Relaxed crystal structures

NbSe2Br2 (C2/m), relaxed in r2SCAN+rVV10:
{"group": "C2/m", "cell": {"a": 6.666, "b": 11.697, "c": 7.739, "beta": 121.45}, "sites": [["Nb", "4g", 0, 0.1256, 0], ["Se", "4i", 0.1864, 0, 0.3309], ["Se", "4i", 0.7855, 0, 0.1343], ["Br", "8j", 0.4536, 0.2083, 0.2319]]}

TaSe2Br2 (C2/m), relaxed in r2SCAN+rVV10:
{"group": "C2/m", "cell": {"a": 6.631, "b": 11.657, "c": 7.743, "beta": 121.38}, "sites": [["Ta", "4g", 0, 0.1247, 0], ["Se", "4i", 0.1876, 0, 0.3316], ["Se", "4i", 0.7828, 0, 0.1338], ["Br", "8j", 0.4517, 0.2098, 0.2307]]}

Cd3W4Se8Br6 (P312), relaxed in r2SCAN+rVV10:
{"group": "P312", "cell": {"a": 6.661, "c": 13.604}, "sites": [["W", "1a", 0, 0, 0], ["W", "3j", 0.4998, 0.5002, 0], ["Se", "2h", "1/3", "2/3", 0.122], ["Se", "6l", 0.834, 0.6666, 0.1214], ["Cd", "1b", 0, 0, 0.5], ["Cd", "1d", "1/3", "2/3", 0.5], ["Cd", "1f", "2/3", "1/3", 0.5], ["Br", "6l", 0.3334, -0.0009, 0.3798]]}

LuWSe2Br3 (P3), relaxed in r2SCAN+rVV10:
{"group": "P3", "cell": {"a": 6.683, "c": 19.952}, "sites": [["W", "1a", 0, 0, 0], ["W", "3d", 0.4999, 0.5002, 0], ["Se", "1b", "1/3", "2/3", 0.083], ["Se", "1b", "1/3", "2/3", 0.917], ["Se", "3d", 0.8341, 0.6666, 0.0826], ["Se", "3d", 0.8327, 0.6666, 0.9174], ["Lu", "1b", "1/3", "2/3", 0.3392], ["Lu", "1c", "2/3", "1/3", 0.3384], ["Lu", "1a", 0, 0, 0.6593], ["Lu", "1c", "2/3", "1/3", 0.659], ["Br", "3d", 0.3416, -0.0012, 0.2584], ["Br", "3d", 0.6609, 0.0006, 0.4187], ["Br", "3d", 0.6743, 0.6671, 0.579], ["Br", "3d", 0.9964, 0.6663, 0.7386]]}

LuWSe2Br3 (P-3), relaxed in r2SCAN+rVV10:
{"group": "P-3", "cell": {"a": 6.686, "c": 39.211}, "sites": [["W", "2d", "1/3", "2/3", 0.0834], ["W", "6g", 0.8326, 0.6665, 0.0834], ["Se", "2d", "2/3", "1/3", 0.0413], ["Se", "6g", 0.1672, 0.3333, 0.0413], ["Se", "2d", "2/3", "1/3", 0.1256], ["Se", "6g", 0.1679, 0.3333, 0.1254], ["Lu", "2d", "1/3", "2/3", 0.2553], ["Lu", "2d", "2/3", "1/3", 0.2559], ["Lu", "2c", 0, 0, 0.4186], ["Lu", "2d", "2/3", "1/3", 0.4184], ["Br", "6g", 0.3427, 0.0018, 0.2148], ["Br", "6g", 0.6598, -0.0014, 0.2962], ["Br", "6g", 0.6736, 0.6672, 0.3778], ["Br", "6g", 0.993, 0.6661, 0.4592]]}

LuWSe2Br3 (C2), relaxed in r2SCAN+rVV10:
{"group": "C2", "cell": {"a": 6.686, "b": 11.579, "c": 20.062, "beta": 96.31}, "sites": [["W", "2a", 0, 0, 0], ["W", "2a", 0, 0.4998, 0], ["W", "4c", 0.2497, 0.2501, 0], ["Se", "4c", 0.0274, 0.3333, 0.083], ["Se", "4c", 0.028, 0.8333, 0.0827], ["Se", "4c", 0.2769, 0.583, 0.0827], ["Se", "4c", 0.777, 0.5837, 0.0827], ["Lu", "4c", 0.1131, 0.3333, 0.3394], ["Lu", "4c", 0.1127, 0.6665, 0.3384], ["Br", "4c", 0.4291, -0.0008, 0.2583], ["Br", "4c", 0.9163, 0.1713, 0.2585], ["Br", "4c", 0.9143, 0.8292, 0.2585], ["Br", "4c", 0.7988, 0.0004, 0.4193], ["Br", "4c", 0.3091, 0.1691, 0.4185], ["Br", "4c", 0.3077, 0.8302, 0.4186]]}
